Relaxed structures: Al3Sc(111) on NaCl(110) (rock salt structure)

The metal film is strained to fit the substrate, and the learned potential PET-MAD placed it. DFT then relaxed the substrate's upper half and the film's two nearest planes, with the rest of the film rigid.

The interface (48 Al, 25 Cl, 25 Na and 16 Sc atoms), relaxed in r2SCAN+rVV10:
114
Lattice="0 5.5672 0 -19.683 0 0 0 0 28.9915" pbc="T T F"
Cl -17.708 0 5.5
Cl -13.771 0 5.5
Cl -9.835 0 5.5
Cl -5.898 0 5.5
Cl -1.961 0 5.5
Na -17.72 2.788 5.679
Na -13.784 2.788 5.679
Na -9.847 2.788 5.679
Na -5.91 2.788 5.679
Na -1.974 2.788 5.679
Na -19.673 0.002 7.423
Na -15.737 0.002 7.423
Na -11.8 0.002 7.423
Na -7.864 0.002 7.423
Na -3.927 0.002 7.423
Cl -15.747 2.784 7.505
Cl -11.81 2.784 7.505
Cl -7.873 2.784 7.505
Cl -3.937 2.784 7.505
Cl 0 2.784 7.505
Cl -17.715 0 9.481
Cl -13.778 0 9.481
Cl -9.841 0 9.481
Cl -5.905 0 9.481
Cl -1.968 0 9.481
Na -17.715 2.784 9.481
Na -13.778 2.784 9.481
Na -9.841 2.784 9.481
Na -5.905 2.784 9.481
Na -1.968 2.784 9.481
Na -11.807 0.048 11.418
Cl -15.755 2.689 11.417
Cl -7.86 2.701 11.397
Cl -11.813 2.831 11.398
Na -15.72 5.473 11.437
Na -7.9 5.487 11.418
Na -19.631 0.006 11.534
Cl -19.677 2.797 11.471
Cl -3.944 2.772 11.463
Na -3.971 5.549 11.512
Cl -13.75 0 13.327
Cl -9.884 0.155 13.283
Na -5.945 2.381 13.322
Na -17.681 2.469 13.333
Na -13.757 2.787 13.274
Na -9.836 2.942 13.273
Na -1.984 3.115 13.333
Cl -1.962 0.364 13.506
Cl -6.101 5.13 13.472
Cl -17.523 5.233 13.499
Al -14.108 0.019 16.14
Al -4.243 2.77 16.244
Sc -1.815 1.28 16.251
Al -19.027 2.72 16.265
Al -14.103 2.784 16.34
Al -9.173 2.81 16.326
Sc -16.59 4.211 16.304
Al -11.61 4.163 16.311
Sc -6.703 4.233 16.253
Al -9.203 5.567 16.273
Al -4.294 0.018 16.423
Al -16.504 1.444 16.353
Sc -11.636 1.389 16.428
Al -6.71 1.46 16.361
Al -1.763 4.048 16.398
Al -19.087 5.496 16.404
Al -5.901 0.001 18.726
Al -13.308 1.389 18.737
Al -3.451 1.377 18.712
Al -15.727 2.77 18.71
Al -10.802 2.81 18.74
Al -5.886 2.762 18.699
Al -0.96 2.755 18.705
Al -18.219 4.139 18.721
Al -8.368 4.176 18.709
Al -0.974 5.528 18.738
Al -15.723 5.563 18.723
Sc -18.183 1.353 18.805
Sc -8.368 1.388 18.812
Sc -13.271 4.178 18.796
Sc -3.438 4.16 18.819
Al -10.811 5.554 18.751
Sc -14.915 1.377 21.146
Al -9.995 1.377 21.146
Sc -5.074 1.377 21.146
Al -0.153 1.377 21.146
Al -17.376 2.769 21.146
Al -12.455 2.769 21.146
Al -7.534 2.769 21.146
Al -2.613 2.769 21.146
Al -14.915 4.161 21.146
Sc -9.995 4.161 21.146
Al -5.074 4.161 21.146
Sc -0.153 4.161 21.146
Al -17.376 5.553 21.146
Al -12.455 5.553 21.146
Al -7.534 5.553 21.146
Al -2.613 5.553 21.146
Al -16.555 1.377 23.502
Sc -11.635 1.377 23.502
Al -6.714 1.377 23.502
Sc -1.793 1.377 23.502
Al -19.016 2.769 23.502
Al -14.095 2.769 23.502
Al -9.175 2.769 23.502
Al -4.254 2.769 23.502
Sc -16.555 4.161 23.502
Al -11.635 4.161 23.502
Sc -6.714 4.161 23.502
Al -1.793 4.161 23.502
Al -19.016 5.553 23.502
Al -14.095 5.553 23.502
Al -9.175 5.553 23.502
Al -4.254 5.553 23.502

The substrate's slab alone (25 Cl and 25 Na atoms), relaxed in r2SCAN+rVV10:
50
Lattice="0 5.5672 0 -19.683 0 0 0 0 28.9915" pbc="T T F"
Cl -17.708 0 5.5
Cl -13.771 0 5.5
Cl -9.835 0 5.5
Cl -5.898 0 5.5
Cl -1.961 0 5.5
Na -17.72 2.788 5.679
Na -13.784 2.788 5.679
Na -9.847 2.788 5.679
Na -5.91 2.788 5.679
Na -1.974 2.788 5.679
Na -19.673 0.002 7.423
Na -15.737 0.002 7.423
Na -11.8 0.002 7.423
Na -7.864 0.002 7.423
Na -3.927 0.002 7.423
Cl -15.747 2.784 7.505
Cl -11.81 2.784 7.505
Cl -7.873 2.784 7.505
Cl -3.937 2.784 7.505
Cl 0 2.784 7.505
Cl -17.715 0 9.481
Cl -13.778 0 9.481
Cl -9.841 0 9.481
Cl -5.905 0 9.481
Cl -1.968 0 9.481
Na -17.715 2.784 9.481
Na -13.778 2.784 9.481
Na -9.841 2.784 9.481
Na -5.905 2.784 9.481
Na -1.968 2.784 9.481
Na -15.76 0.004 11.539
Na -11.824 0.004 11.539
Na -7.887 0.004 11.539
Na -3.951 0.004 11.539
Na -0.014 0.004 11.539
Cl -15.747 2.785 11.452
Cl -11.811 2.785 11.452
Cl -7.874 2.785 11.452
Cl -3.937 2.785 11.452
Cl -0.001 2.785 11.452
Na -17.72 2.795 13.275
Na -13.784 2.795 13.275
Na -9.847 2.795 13.275
Na -5.91 2.795 13.275
Na -1.974 2.795 13.275
Cl -17.729 0 13.451
Cl -13.793 0 13.451
Cl -9.856 0 13.451
Cl -5.92 0 13.451
Cl -1.983 0 13.451

The strained film alone (48 Al and 16 Sc atoms), relaxed in r2SCAN+rVV10:
64
Lattice="0 5.5672 0 -19.683 0 0 0 0 28.9915" pbc="T T F"
Al -19.057 2.679 15.541
Al -14.137 2.659 15.541
Al -9.216 2.679 15.541
Al -4.296 2.659 15.541
Al -19.058 5.442 15.541
Al -9.216 5.442 15.541
Al -14.137 5.463 15.541
Al -4.295 5.463 15.541
Al -16.566 1.278 15.554
Al -6.724 1.278 15.554
Al -11.645 4.061 15.554
Al -1.803 4.061 15.554
Sc -11.67 1.277 15.725
Sc -1.828 1.277 15.725
Sc -16.59 4.061 15.725
Sc -6.749 4.061 15.725
Al -13.331 1.278 18.02
Al -3.49 1.278 18.02
Al -15.749 2.648 18.023
Al -5.908 2.648 18.023
Al -10.829 2.69 18.024
Al -0.987 2.69 18.024
Al -18.252 4.061 18.02
Al -8.411 4.061 18.02
Al -10.829 5.432 18.023
Al -0.987 5.432 18.023
Al -15.749 5.474 18.024
Al -5.908 5.474 18.024
Sc -18.223 1.278 18.078
Sc -8.381 1.278 18.078
Sc -13.302 4.061 18.078
Sc -3.461 4.061 18.078
Sc -14.939 1.279 20.435
Al -10.018 1.279 20.435
Sc -5.098 1.279 20.435
Al -0.177 1.279 20.435
Al -17.399 2.67 20.435
Al -12.479 2.67 20.435
Al -7.558 2.67 20.435
Al -2.637 2.67 20.435
Al -14.939 4.062 20.435
Sc -10.018 4.062 20.435
Al -5.098 4.062 20.435
Sc -0.177 4.062 20.435
Al -17.399 5.454 20.435
Al -12.479 5.454 20.435
Al -7.558 5.454 20.435
Al -2.637 5.454 20.435
Al -16.579 1.279 22.791
Sc -11.659 1.279 22.791
Al -6.738 1.279 22.791
Sc -1.817 1.279 22.791
Al -19.04 2.67 22.791
Al -14.119 2.67 22.791
Al -9.198 2.67 22.791
Al -4.278 2.67 22.791
Sc -16.579 4.062 22.791
Al -11.659 4.062 22.791
Sc -6.738 4.062 22.791
Al -1.817 4.062 22.791
Al -19.04 5.454 22.791
Al -14.119 5.454 22.791
Al -9.198 5.454 22.791
Al -4.278 5.454 22.791
